Relaxed crystal structures

WOs2Be (Fm-3m), relaxed in r2SCAN:
{"group": "Fm-3m", "cell": {"a": 5.997}, "sites": [["Os", "8c", 0.25, 0.25, 0.25], ["Be", "4a", 0, 0, 0], ["W", "4b", 0.5, 0.5, 0.5]]}

MgWOs2 (Fm-3m), relaxed in r2SCAN:
{"group": "Fm-3m", "cell": {"a": 6.179}, "sites": [["Os", "8c", 0.25, 0.25, 0.25], ["Mg", "4a", 0, 0, 0], ["W", "4b", 0.5, 0.5, 0.5]]}

ReOs4Al3 (Im-3m), relaxed in r2SCAN:
{"group": "Im-3m", "cell": {"a": 6.045}, "sites": [["Os", "8c", 0.25, 0.25, 0.25], ["Re", "2a", 0, 0, 0], ["Al", "6b", 0, 0.5, 0.5]]}

Os2VAl (P4/mmm), relaxed in r2SCAN:
{"group": "P4/mmm", "cell": {"a": 4.232, "c": 3.01}, "sites": [["V", "1a", 0, 0, 0], ["Al", "1c", 0.5, 0.5, 0], ["Os", "2e", 0, 0.5, 0.5]]}

Os2VAl (P4/mmm), relaxed in r2SCAN:
{"group": "P4/mmm", "cell": {"a": 2.998, "c": 6.003}, "sites": [["V", "1a", 0, 0, 0], ["Al", "1b", 0, 0, 0.5], ["Os", "2h", 0.5, 0.5, 0.2446]]}

Os2VAl (Pm-3m), relaxed in r2SCAN:
{"group": "Pm-3m", "cell": {"a": 6.001}, "sites": [["V", "1a", 0, 0, 0], ["V", "3d", 0.5, 0, 0], ["Al", "3c", 0, 0.5, 0.5], ["Al", "1b", 0.5, 0.5, 0.5], ["Os", "8g", 0.2466, 0.2466, 0.2466]]}
